Relaxed point defects in SrBi2Ta2O9 (Cmc21)

Each is one defect in a periodic cell, named by the atoms that it adds and removes. Nearby atoms may have rearranged, and its site needn't be the most stable one. Unless it was free, the lattice is the bulk crystal's, which may come from another functional.

O in place of one Ta atom (Bi16O73Sr8Ta15, charge -5), loosely relaxed in r2SCAN:
112
Lattice="0 0 -11.1166 0 11.1051 -5.5583 12.5642 -2.7763 0" pbc="T T T"
O 10.224 8.492 -15.609
O 1.66 8.364 -15.42
O 6.241 8.446 -15.177
O 12.506 3.937 -14.081
O 8.62 4.626 -14.056
O 3.933 7.348 -14.066
Ta 10.472 4.208 -14.003
Ta 2.104 6.951 -14.012
Sr 0.131 9.833 -13.942
Bi 5.07 3.985 -13.542
Bi 7.586 6.761 -13.521
Bi 5.01 9.55 -13.527
O 10.382 2.657 -12.831
O 10.28 8.188 -12.792
O 1.724 2.799 -12.651
O 2.023 5.546 -12.703
O 10.86 5.475 -12.572
O 1.666 8.274 -12.591
O 6.355 2.77 -12.351
O 6.276 5.489 -12.339
O 6.322 8.24 -12.348
O 8.586 1.015 -11.359
O 8.598 6.549 -11.351
O 12.479 1.679 -11.323
O 4.011 3.922 -11.294
O 12.472 7.187 -11.256
O 3.987 9.326 -11.294
Ta 2.139 9.726 -11.254
Ta 10.465 1.409 -11.22
Ta 2.154 4.161 -11.196
Sr 0.001 6.949 -11.193
Ta 10.46 6.952 -11.215
Sr 0.101 1.454 -11.071
Bi 7.523 4.299 -10.785
Bi 5.076 7.107 -10.776
Bi 7.529 -1.177 -10.74
Bi 4.767 1.572 -10.378
O 10.351 2.947 -10.045
O 10.414 8.465 -10.003
O 3.252 -0.391 -9.91
O 1.698 2.916 -9.938
O 2.071 5.66 -9.922
O 1.845 0.004 -9.818
O 10.767 0.146 -9.794
O 10.81 5.638 -9.789
O 1.573 8.359 -9.811
O 6.315 5.679 -9.594
O 6.331 8.422 -9.584
O 6.213 0.091 -9.546
O 6.359 2.92 -9.533
O 12.277 -1.654 -8.583
O 8.504 -0.913 -8.572
O 3.911 7.345 -8.594
O 12.506 3.835 -8.52
O 8.607 4.549 -8.468
Ta 2.067 6.997 -8.467
Sr 12.538 6.995 -8.451
Ta 10.416 -1.385 -8.419
Sr 0.096 4.047 -8.44
Ta 10.464 4.165 -8.426
O 4.316 1.845 -8.341
Bi 7.553 1.201 -7.973
Bi 4.96 3.867 -7.96
Bi 7.594 6.71 -7.991
Bi 5.025 9.518 -8.001
O 10.386 2.616 -7.25
O 10.43 8.189 -7.27
O 2.104 5.628 -7.062
O 1.556 8.347 -7.1
O 1.981 -0.112 -6.981
O 10.817 -0.097 -6.993
O 1.65 2.925 -6.999
O 10.885 5.454 -7.027
O 6.269 -0.066 -6.757
O 6.318 8.192 -6.831
O 6.378 2.751 -6.691
O 6.315 5.493 -6.735
O 3.907 9.007 -6.08
Sr 0.202 1.37 -5.852
O 8.607 0.998 -5.76
O 8.644 6.52 -5.813
Ta 10.478 1.399 -5.654
O 12.486 1.702 -5.669
O 4.005 3.833 -5.715
Ta 2.135 4.131 -5.717
Ta 10.481 6.982 -5.657
O 12.522 7.259 -5.731
Ta 2.125 9.686 -5.688
Sr 0.014 6.942 -5.63
Bi 5.066 7.075 -5.299
Bi 7.574 -1.181 -5.175
Bi 5.069 1.565 -5.245
Bi 7.55 4.342 -5.217
O 10.354 2.956 -4.47
O 1.701 2.814 -4.279
O 2.041 5.625 -4.314
O 2.09 -0.018 -4.236
O 10.857 0.113 -4.227
O 10.871 5.691 -4.241
O 6.284 0.118 -4.034
O 6.304 2.872 -3.997
O 6.294 5.633 -3.974
O 8.633 -1.004 -3.005
O 3.951 1.772 -3.014
Ta 10.49 -1.353 -2.888
O 0.001 1.166 -2.941
Ta 2.111 1.423 -2.889
Sr 0.038 4.195 -2.866
Bi 7.504 1.239 -2.345
O 2.15 0.03 -1.473
O 10.857 -0.096 -1.449
O 6.256 -0.142 -1.249

O in place of one Ta atom (Bi16O73Sr8Ta15, charge -2, atomic moments summing to 0.9 μB), loosely relaxed in r2SCAN:
112
Lattice="0 0 -11.1166 0 11.1051 -5.5583 12.5642 -2.7763 0" pbc="T T T"
O 10.284 8.447 -15.603
O 1.673 8.365 -15.407
O 6.289 8.46 -15.094
O 8.651 4.557 -14.16
O 0.005 6.669 -14.105
O 3.948 7.349 -14.104
Ta 10.511 4.179 -14.014
Ta 2.088 6.972 -13.987
Sr 0.171 9.836 -13.985
Bi 5.011 4.024 -13.533
Bi 7.572 6.756 -13.482
Bi 4.997 9.532 -13.49
O 2.124 5.367 -12.939
O 10.405 2.642 -12.834
O 10.195 8.15 -12.794
O 1.659 2.672 -12.624
O 10.881 5.46 -12.612
O 1.694 8.138 -12.532
O 6.274 2.664 -12.342
O 6.298 5.428 -12.336
O 6.306 8.237 -12.326
O 8.614 0.989 -11.384
O 12.525 1.686 -11.372
O 3.984 3.791 -11.432
O 8.609 6.419 -11.285
O 12.485 7.193 -11.307
O 4.002 9.247 -11.262
Ta 10.487 1.365 -11.233
Ta 2.125 4.166 -11.246
Sr 12.545 4.158 -11.173
Ta 10.48 6.926 -11.223
Ta 2.155 9.719 -11.24
Sr 0.159 1.406 -10.981
Bi 5.014 1.559 -10.912
Bi 7.572 -1.174 -10.685
Bi 7.562 4.362 -10.706
Bi 5.016 7.138 -10.721
O 2.107 0.016 -10.084
O 2.179 5.759 -10.13
O 10.385 2.891 -10.037
O 10.382 8.44 -10.031
O 1.686 3.017 -9.901
O 10.81 0.091 -9.824
O 10.858 5.605 -9.81
O 1.591 8.372 -9.791
O 6.212 0.147 -9.578
O 6.328 8.413 -9.55
O 6.179 2.832 -9.529
O 6.271 5.617 -9.501
O 8.5 -0.904 -8.624
O 12.544 3.789 -8.556
O 3.944 7.349 -8.569
O 12.286 -1.65 -8.468
O 8.618 4.52 -8.54
Ta 2.076 6.958 -8.496
Ta 10.404 -1.434 -8.424
Sr 0.033 4.037 -8.414
Ta 10.479 4.139 -8.447
Sr 0.006 9.721 -8.412
Bi 7.486 1.238 -8.035
O 2.549 1.809 -8.002
Bi 5.074 4.132 -7.957
Bi 5.017 9.529 -7.956
Bi 7.606 6.797 -7.939
O 3.839 1.847 -7.828
O 2.175 5.362 -7.308
O 10.403 8.163 -7.29
O 2.094 -0.366 -7.175
O 10.431 2.615 -7.23
O 1.799 2.611 -7.087
O 10.889 5.429 -7.054
O 1.635 8.172 -7.07
O 10.711 -0.118 -7
O 6.244 -0.045 -6.776
O 6.282 2.734 -6.78
O 6.294 5.504 -6.765
O 6.318 8.236 -6.788
O 0.08 4.3 -5.854
O 8.639 6.502 -5.836
O 12.519 7.217 -5.784
O 3.98 9.289 -5.821
O 8.575 1.063 -5.656
Sr 0.063 1.378 -5.727
Ta 10.413 1.352 -5.674
O 3.999 3.851 -5.712
Sr 12.561 4.126 -5.653
Ta 2.154 4.23 -5.655
Ta 10.501 6.946 -5.674
Ta 2.124 9.72 -5.664
Bi 7.542 -1.18 -5.164
Bi 5.049 1.623 -5.204
Bi 7.586 4.357 -5.164
Bi 5.042 7.156 -5.174
O 10.53 2.884 -4.473
O 2.128 5.712 -4.51
O 2.134 0.104 -4.436
O 10.89 0.073 -4.273
O 1.746 2.851 -4.305
O 10.897 5.645 -4.279
O 6.255 0.092 -3.992
O 6.326 2.885 -3.977
O 6.315 5.683 -3.997
O 12.553 -1.656 -3.044
O 8.637 -0.966 -3.011
Ta 10.503 -1.386 -2.889
Ta 2.105 1.393 -2.895
O 3.947 1.789 -2.939
Sr 0.008 4.148 -2.862
Bi 7.56 1.203 -2.43
O 2.126 -0.165 -1.73
O 10.899 -0.124 -1.475
O 6.207 -0.02 -1.206

O in place of one Ta atom (Bi16O73Sr8Ta15, charge -4, atomic moments summing to 0.8 μB), loosely relaxed in r2SCAN:
112
Lattice="0 0 -11.1166 0 11.1051 -5.5583 12.5642 -2.7763 0" pbc="T T T"
O 10.224 8.477 -15.594
O 1.665 8.374 -15.416
O 6.253 8.46 -15.154
O 12.516 3.937 -14.076
O 8.619 4.599 -14.069
O 3.939 7.348 -14.095
Ta 10.481 4.2 -14
Ta 2.101 6.943 -14.012
Sr 0.134 9.819 -13.945
Bi 5.046 3.995 -13.519
Bi 7.585 6.746 -13.507
Bi 5.016 9.562 -13.535
O 10.401 2.656 -12.819
O 10.195 8.18 -12.772
O 2.046 5.52 -12.727
O 1.698 2.775 -12.641
O 10.861 5.479 -12.582
O 1.673 8.261 -12.585
O 6.291 2.703 -12.327
O 6.284 5.469 -12.322
O 6.317 8.239 -12.346
O 8.59 1.01 -11.354
O 12.498 1.664 -11.31
O 4.001 3.873 -11.337
O 8.6 6.443 -11.287
O 12.461 7.207 -11.282
O 3.993 9.301 -11.276
Ta 2.148 9.721 -11.257
Ta 10.469 1.395 -11.213
Ta 2.137 4.143 -11.189
Sr 0.002 6.936 -11.197
Ta 10.469 6.945 -11.209
Sr 0.086 1.452 -11.053
Bi 5.056 7.133 -10.765
Bi 7.545 -1.166 -10.725
Bi 7.546 4.359 -10.714
Bi 4.887 1.581 -10.629
O 10.361 2.939 -10.046
O 10.384 8.448 -9.991
O 3.239 -0.325 -9.937
O 1.716 2.904 -9.917
O 2.096 5.665 -9.943
O 1.82 0.017 -9.843
O 10.774 0.128 -9.793
O 10.852 5.629 -9.794
O 1.562 8.362 -9.812
O 6.212 0.12 -9.575
O 6.337 8.418 -9.58
O 6.258 2.878 -9.473
O 6.275 5.66 -9.535
O 8.49 -0.89 -8.584
O 3.914 7.353 -8.593
O 12.259 -1.667 -8.53
O 12.512 3.816 -8.516
O 8.613 4.558 -8.532
Ta 2.062 6.996 -8.471
Ta 10.395 -1.401 -8.406
O 4.356 1.834 -8.417
Sr 0.103 4.026 -8.422
Ta 10.481 4.159 -8.431
Sr 12.546 6.998 -8.442
Bi 7.539 1.218 -7.966
Bi 7.61 6.763 -7.97
Bi 5.018 9.505 -7.987
Bi 5.004 4.038 -7.922
O 10.42 8.195 -7.261
O 10.366 2.622 -7.248
O 2.121 5.614 -7.087
O 1.568 8.339 -7.095
O 2.02 -0.129 -7.002
O 10.789 -0.103 -6.99
O 1.715 2.906 -7.006
O 10.877 5.451 -7.033
O 6.256 -0.052 -6.765
O 6.321 5.483 -6.759
O 6.324 8.199 -6.819
O 6.334 2.762 -6.714
O 3.92 9.017 -6.055
Sr 0.219 1.379 -5.868
O 8.594 1.014 -5.755
O 8.636 6.512 -5.829
Ta 10.474 1.394 -5.659
O 12.492 1.679 -5.71
O 4.027 3.887 -5.699
Ta 2.149 4.133 -5.72
Ta 10.483 6.977 -5.657
O 12.512 7.251 -5.738
Ta 2.125 9.69 -5.681
Sr 0.017 6.934 -5.631
Bi 7.569 -1.16 -5.176
Bi 5.062 1.594 -5.219
Bi 7.567 4.344 -5.185
Bi 5.052 7.104 -5.25
O 10.377 2.944 -4.465
O 2.091 -0.006 -4.258
O 1.711 2.828 -4.278
O 2.029 5.645 -4.341
O 10.848 0.109 -4.232
O 10.866 5.678 -4.248
O 6.275 0.128 -4.027
O 6.314 2.878 -3.976
O 6.317 5.655 -3.975
O 12.556 -1.612 -2.962
O 8.622 -0.99 -2.999
O 3.944 1.786 -2.997
Ta 10.485 -1.353 -2.89
Ta 2.096 1.421 -2.891
Sr 0.033 4.188 -2.867
Bi 7.51 1.231 -2.358
O 10.861 -0.095 -1.453
O 2.145 0.009 -1.501
O 6.225 -0.107 -1.225

O in place of one Bi atom (Bi15O73Sr8Ta16, charge +1, atomic moments summing to 1.7 μB), loosely relaxed in r2SCAN:
112
Lattice="0 0 -11.1166 0 11.1051 -5.5583 12.5642 -2.7763 0" pbc="T T T"
O 10.385 8.429 -15.528
O 1.693 8.385 -15.415
O 6.252 8.492 -15.158
O 12.557 3.944 -14.15
O 8.624 4.628 -14.051
Ta 10.471 4.213 -14.007
Ta 2.063 6.978 -14.006
Sr 12.56 6.999 -14.014
O 3.928 7.388 -14.047
Bi 7.562 6.797 -13.593
Bi 5.051 3.929 -13.528
Bi 4.958 9.495 -13.442
O 10.499 2.716 -12.763
O 1.997 5.52 -12.718
O 10.44 8.225 -12.747
O 1.722 2.749 -12.624
O 10.915 5.505 -12.612
O 1.641 8.305 -12.624
O 6.496 2.8 -12.466
O 6.289 5.513 -12.361
O 6.28 8.22 -12.318
O 8.62 0.989 -11.537
O 4.003 4.023 -11.44
O 8.619 6.451 -11.367
O 3.922 9.369 -11.39
Sr 0.026 1.415 -11.172
Ta 10.485 1.393 -11.244
O 12.521 1.589 -11.236
Ta 2.185 4.163 -11.237
Sr 0.003 6.906 -11.194
Ta 10.493 6.934 -11.221
O 12.518 7.189 -11.216
Ta 2.069 9.713 -11.226
Bi 7.506 -1.437 -10.966
Bi 7.615 4.429 -10.946
Bi 5.044 6.992 -10.758
O 5.931 1.401 -10.295
O 10.379 2.871 -9.983
O 10.357 8.43 -9.976
O 2.13 0.054 -9.897
O 2.088 5.624 -9.943
O 10.735 0.074 -9.837
O 1.828 2.825 -9.831
O 10.824 5.606 -9.826
O 1.699 8.37 -9.847
O 6.297 0.262 -9.613
O 6.359 2.493 -9.628
O 6.279 5.526 -9.623
O 6.28 8.351 -9.547
O 12.508 -1.572 -8.57
Sr 12.559 1.377 -8.472
O 12.53 3.914 -8.522
O 8.588 4.539 -8.496
O 3.948 7.274 -8.512
Ta 10.438 -1.368 -8.438
O 8.576 -1.001 -8.439
Ta 2.154 1.423 -8.426
Ta 10.444 4.171 -8.443
Sr 12.561 6.944 -8.413
Ta 2.085 6.958 -8.442
O 3.938 1.748 -8.122
Bi 7.535 6.614 -7.99
Bi 4.962 9.462 -7.975
Bi 4.937 3.865 -7.858
Bi 7.769 1.133 -7.772
O 10.408 2.661 -7.2
O 2.081 5.484 -7.169
O 10.429 8.256 -7.208
O 1.967 -0.063 -7.145
O 1.608 2.759 -7.059
O 10.841 5.497 -7.054
O 1.674 8.296 -7.078
O 10.857 -0.043 -7.046
O 6.376 2.684 -6.78
O 6.208 5.431 -6.752
O 6.317 -0.112 -6.742
O 6.305 8.197 -6.745
O 3.933 3.785 -5.868
O 8.593 6.609 -5.802
O 3.921 9.263 -5.826
O 8.636 0.974 -5.722
Sr 0.003 1.377 -5.67
O 12.554 1.689 -5.71
Ta 2.059 4.16 -5.673
Sr 12.559 4.209 -5.659
Ta 10.451 6.953 -5.677
O 12.55 7.213 -5.736
Ta 2.108 9.736 -5.662
Ta 10.515 1.397 -5.639
Bi 7.536 -1.3 -5.161
Bi 5.064 1.502 -5.248
Bi 7.529 4.325 -5.195
Bi 4.982 7.098 -5.186
O 2.118 0.064 -4.376
O 10.4 2.888 -4.411
O 2.161 5.62 -4.378
O 10.914 0.07 -4.277
O 1.694 2.829 -4.291
O 10.842 5.636 -4.287
O 6.327 2.824 -4.074
O 6.249 0.047 -3.987
O 6.281 5.675 -3.995
O 12.553 -1.64 -2.983
O 8.641 -0.876 -2.965
O 3.964 1.775 -3.039
Ta 10.518 -1.357 -2.888
Ta 2.131 1.413 -2.889
Sr 0.026 4.198 -2.837
Bi 7.462 1.114 -2.331
O 2.103 -0.054 -1.607
O 10.91 -0.06 -1.502
O 6.283 -0.27 -1.251

O in place of one Bi atom (Bi15O73Sr8Ta16, charge +3), loosely relaxed in r2SCAN:
112
Lattice="0 0 -11.1166 0 11.1051 -5.5583 12.5642 -2.7763 0" pbc="T T T"
O 10.386 8.446 -15.537
O 1.68 8.402 -15.445
O 6.248 8.431 -15.181
O 12.537 3.975 -14.189
O 3.904 7.43 -14.095
Ta 10.455 4.217 -14.018
O 8.603 4.61 -14.048
Ta 2.011 7.01 -14.022
Sr 0 9.79 -14.034
Bi 5.225 3.804 -13.494
Bi 7.514 6.743 -13.531
Bi 4.939 9.44 -13.438
O 10.509 2.714 -12.759
O 10.441 8.243 -12.765
O 1.909 5.578 -12.739
O 1.64 2.765 -12.642
O 10.919 5.518 -12.632
O 1.643 8.344 -12.644
O 6.566 2.758 -12.381
O 6.253 5.437 -12.331
O 6.271 8.189 -12.304
O 3.944 4.084 -11.816
O 8.626 0.972 -11.414
O 8.605 6.455 -11.414
O 3.927 9.35 -11.421
Ta 2.081 4.198 -11.284
Sr 0.015 1.42 -11.181
Ta 10.439 1.378 -11.249
Sr 12.561 4.157 -11.212
O 0.053 4.386 -11.215
Ta 10.508 6.945 -11.246
O 12.538 7.211 -11.224
Ta 2.074 9.745 -11.232
Bi 7.518 -1.565 -11.051
Bi 7.65 4.437 -10.858
Bi 4.969 6.988 -10.687
O 5.955 1.422 -10.273
O 10.406 2.873 -10.003
O 2.194 5.639 -9.973
O 10.413 8.423 -9.987
O 2.152 0.069 -9.899
O 10.813 0.081 -9.85
O 1.924 2.845 -9.865
O 10.809 5.615 -9.854
O 1.709 8.392 -9.866
O 6.136 0.308 -9.57
O 6.272 2.493 -9.587
O 6.241 5.509 -9.597
O 6.253 8.327 -9.531
O 12.531 -1.558 -8.573
O 12.532 3.936 -8.559
O 8.58 4.536 -8.564
Ta 10.467 -1.345 -8.452
Sr 0.005 4.173 -8.483
Ta 10.449 4.173 -8.463
Ta 2.085 6.983 -8.453
O 3.953 7.287 -8.525
O 8.595 -0.928 -8.408
Ta 2.173 1.445 -8.434
Sr 12.545 6.945 -8.427
O 3.966 1.767 -8.091
Bi 7.505 6.632 -7.977
Bi 4.995 9.53 -8
Bi 7.77 1.082 -7.755
Bi 4.925 3.875 -7.799
O 10.388 2.67 -7.222
O 2.056 5.512 -7.181
O 10.496 8.258 -7.204
O 1.991 -0.032 -7.146
O 10.878 -0.029 -7.057
O 1.617 2.79 -7.09
O 10.815 5.504 -7.066
O 1.684 8.326 -7.103
O 6.28 8.193 -6.77
O 6.28 -0.102 -6.742
O 6.374 2.678 -6.718
O 6.205 5.434 -6.714
O 3.92 3.811 -5.866
O 8.627 0.974 -5.766
O 8.564 6.651 -5.778
O 3.92 9.219 -5.787
Sr 0.005 1.399 -5.693
Ta 10.524 1.408 -5.654
O 12.531 1.71 -5.717
Ta 2.053 4.184 -5.68
Sr 12.557 4.233 -5.68
Ta 10.433 6.955 -5.68
Ta 2.098 9.77 -5.675
O 0.012 9.996 -5.746
Bi 5.051 1.407 -5.283
Bi 7.455 4.306 -5.168
Bi 4.833 7.177 -5.173
Bi 7.498 -1.344 -5.132
O 2.254 0.103 -4.38
O 10.381 2.889 -4.416
O 2.171 5.648 -4.395
O 10.867 0.065 -4.281
O 1.653 2.85 -4.328
O 10.823 5.646 -4.3
O 6.197 -0.009 -4.001
O 6.291 2.782 -4.019
O 6.012 5.429 -3.839
O 0.065 1.133 -3.007
O 3.928 2.122 -2.993
Ta 10.476 -1.37 -2.902
O 8.621 -1.089 -2.945
Sr 12.55 1.447 -2.876
Ta 2.066 1.455 -2.897
Bi 7.601 1.114 -2.347
O 2.194 -0.011 -1.617
O 10.91 -0.043 -1.525
O 6.352 -0.267 -1.252

O in place of one Bi atom (Bi15O73Sr8Ta16, charge -1), loosely relaxed in r2SCAN:
112
Lattice="0 0 -11.1166 0 11.1051 -5.5583 12.5642 -2.7763 0" pbc="T T T"
O 10.406 8.42 -15.531
O 1.691 8.382 -15.414
O 6.256 8.55 -15.154
O 12.543 3.935 -14.146
O 8.619 4.613 -14.065
O 3.924 7.373 -14.059
Ta 10.458 4.203 -14.015
Ta 2.075 6.967 -14.016
Sr 12.563 6.982 -14.006
Bi 7.541 6.815 -13.566
Bi 5.008 3.978 -13.53
Bi 4.967 9.546 -13.487
O 10.469 2.706 -12.754
O 10.458 8.232 -12.757
O 1.988 5.509 -12.733
O 1.734 2.741 -12.615
O 10.9 5.496 -12.615
O 1.647 8.285 -12.625
O 6.453 2.877 -12.465
O 6.264 5.533 -12.358
O 6.256 8.234 -12.349
O 8.612 1.008 -11.417
O 3.981 4.076 -11.415
O 8.608 6.536 -11.389
O 3.916 9.356 -11.385
O 12.534 1.591 -11.268
Sr 0.02 1.406 -11.189
Ta 10.463 1.385 -11.24
Sr 12.56 4.133 -11.193
Ta 2.158 4.167 -11.233
Ta 10.455 6.92 -11.234
O 12.535 7.164 -11.249
Ta 2.064 9.705 -11.23
Bi 7.489 4.27 -10.956
Bi 7.522 -1.182 -10.882
Bi 5.039 7.003 -10.782
O 5.802 1.466 -10.243
O 10.408 2.859 -9.971
O 10.447 8.406 -9.979
O 2.119 0.059 -9.906
O 2.047 5.627 -9.946
O 10.802 0.062 -9.842
O 1.817 2.828 -9.826
O 10.802 5.594 -9.832
O 1.69 8.37 -9.842
O 6.325 0.282 -9.581
O 6.393 2.613 -9.57
O 6.244 5.498 -9.62
O 6.286 8.34 -9.565
O 12.525 -1.592 -8.562
O 8.594 -0.985 -8.506
Sr 12.558 1.396 -8.456
O 12.527 3.922 -8.51
O 3.94 7.254 -8.545
Ta 10.452 -1.369 -8.447
Ta 2.141 1.416 -8.424
Ta 10.425 4.172 -8.44
O 8.578 4.5 -8.45
Sr 12.551 6.946 -8.423
Ta 2.092 6.958 -8.441
O 3.921 1.744 -8.103
Bi 4.971 3.819 -7.964
Bi 7.499 6.649 -8.002
Bi 5.04 9.535 -7.996
Bi 7.71 1.181 -7.82
O 1.981 -0.077 -7.157
O 10.417 2.657 -7.196
O 2.068 5.478 -7.174
O 10.465 8.241 -7.205
O 1.588 2.749 -7.056
O 10.854 5.493 -7.054
O 1.684 8.291 -7.07
O 10.857 -0.055 -7.047
O 6.307 -0.103 -6.789
O 6.365 2.681 -6.769
O 6.197 5.424 -6.779
O 6.305 8.207 -6.782
O 3.921 3.766 -5.86
O 8.602 6.582 -5.818
O 3.932 9.296 -5.804
Sr 12.559 -1.417 -5.652
O 8.629 0.972 -5.719
O 12.54 1.678 -5.708
Ta 2.079 4.148 -5.681
Sr 12.563 4.191 -5.658
Ta 10.445 6.944 -5.683
O 12.558 7.203 -5.736
Ta 2.114 9.737 -5.664
Ta 10.497 1.388 -5.646
Bi 7.525 -1.267 -5.166
Bi 5.03 1.513 -5.238
Bi 7.489 4.337 -5.221
Bi 5.024 7.165 -5.217
O 2.114 0.063 -4.386
O 10.396 2.875 -4.407
O 2.143 5.62 -4.391
O 10.896 0.058 -4.272
O 1.684 2.83 -4.288
O 10.844 5.627 -4.289
O 6.273 2.859 -4.075
O 6.223 0.036 -4.027
O 6.278 5.701 -4.01
O 3.951 1.776 -3.056
O 8.631 -1.046 -3.036
O 0.014 1.143 -2.969
Ta 10.472 -1.374 -2.899
Ta 2.115 1.406 -2.89
Sr 0.013 4.186 -2.846
Bi 7.502 1.255 -2.401
O 2.109 -0.063 -1.612
O 10.869 -0.067 -1.505
O 6.328 -0.191 -1.317

O in place of one Bi atom (Bi15O73Sr8Ta16, charge -3), loosely relaxed in r2SCAN:
112
Lattice="0 0 -11.1166 0 11.1051 -5.5583 12.5642 -2.7763 0" pbc="T T T"
O 10.471 8.371 -15.491
O 1.68 8.345 -15.411
O 6.218 8.329 -15.179
O 12.518 3.927 -14.125
O 8.619 4.606 -14.093
O 3.91 7.234 -14.09
Ta 10.445 4.19 -14.019
Ta 2.071 6.953 -14.014
Sr 0.004 9.748 -14.007
Bi 5.02 3.987 -13.659
Bi 7.499 6.834 -13.668
Bi 5.052 9.61 -13.67
O 10.45 2.715 -12.706
O 1.901 5.535 -12.677
O 10.635 8.24 -12.709
O 1.701 2.754 -12.62
O 6.467 2.902 -12.567
O 10.89 5.494 -12.61
O 1.662 8.297 -12.631
O 6.177 5.604 -12.454
O 6.283 8.292 -12.403
O 8.626 0.895 -11.468
O 3.955 4.111 -11.502
O 8.612 6.667 -11.455
O 3.916 9.34 -11.297
Sr 0.01 1.402 -11.194
Ta 10.437 1.37 -11.231
O 12.497 1.568 -11.194
Sr 12.553 4.124 -11.198
Ta 2.155 4.162 -11.244
Ta 10.451 6.911 -11.232
O 12.557 7.126 -11.184
Ta 2.089 9.689 -11.221
Bi 7.401 4.304 -11.019
Bi 7.434 -1.205 -10.859
Bi 5.03 7.117 -10.878
O 2.169 0.009 -9.859
O 10.33 2.825 -9.922
O 5.889 2.997 -9.89
O 2.052 5.58 -9.897
O 10.457 8.373 -9.935
O 10.735 0.03 -9.816
O 1.852 2.799 -9.842
O 10.78 5.564 -9.842
O 1.691 8.325 -9.842
O 6.267 5.687 -9.65
O 7.251 2.51 -9.613
O 6.245 8.423 -9.591
O 6.312 -0.122 -9.386
O 0.015 1.198 -8.583
Sr 12.546 1.376 -8.459
O 12.509 3.903 -8.515
O 3.922 7.268 -8.503
Ta 10.46 -1.407 -8.438
O 8.615 -1.24 -8.354
Ta 2.136 1.404 -8.429
Ta 10.41 4.165 -8.429
Ta 2.09 6.947 -8.438
Sr 12.55 6.93 -8.445
O 8.624 4.664 -8.316
O 3.919 1.77 -8.104
Bi 4.927 3.879 -8.066
Bi 7.497 6.706 -8.078
Bi 7.6 1.047 -8.002
Bi 5.001 9.548 -8.016
O 10.468 8.25 -7.163
O 1.985 -0.056 -7.108
O 10.402 2.683 -7.145
O 1.588 2.751 -7.056
O 2.041 5.496 -7.121
O 1.663 8.295 -7.072
O 10.854 -0.052 -7.049
O 10.92 5.506 -7.042
O 6.316 2.668 -6.923
O 6.225 5.439 -6.832
O 6.238 8.2 -6.804
O 6.187 -0.085 -6.712
O 3.898 3.766 -5.778
O 8.617 6.566 -5.776
O 3.922 9.242 -5.772
Sr 12.55 -1.448 -5.654
O 12.521 1.651 -5.686
Ta 2.059 4.124 -5.67
Sr 12.558 4.148 -5.655
Ta 10.449 6.918 -5.686
Ta 2.107 9.717 -5.659
O 0.027 9.992 -5.705
O 8.615 0.946 -5.603
Ta 10.444 1.356 -5.648
Bi 5.018 1.511 -5.334
Bi 7.503 4.301 -5.34
Bi 4.983 7.047 -5.304
Bi 7.501 -1.224 -5.201
O 10.402 2.831 -4.364
O 2.118 0.028 -4.335
O 10.908 0.018 -4.269
O 1.651 2.787 -4.286
O 2.079 5.564 -4.338
O 10.864 5.6 -4.288
O 6.287 2.833 -4.179
O 6.266 5.598 -4.093
O 6.193 0.057 -4.006
O 8.629 -1.058 -3.018
O 3.937 1.797 -3.048
Ta 10.469 -1.381 -2.891
O 0.017 1.107 -2.936
Ta 2.115 1.397 -2.887
Sr 12.557 1.409 -2.866
Bi 7.485 1.217 -2.444
O 2.143 -0.046 -1.562
O 10.897 -0.062 -1.507
O 6.278 -0.176 -1.302
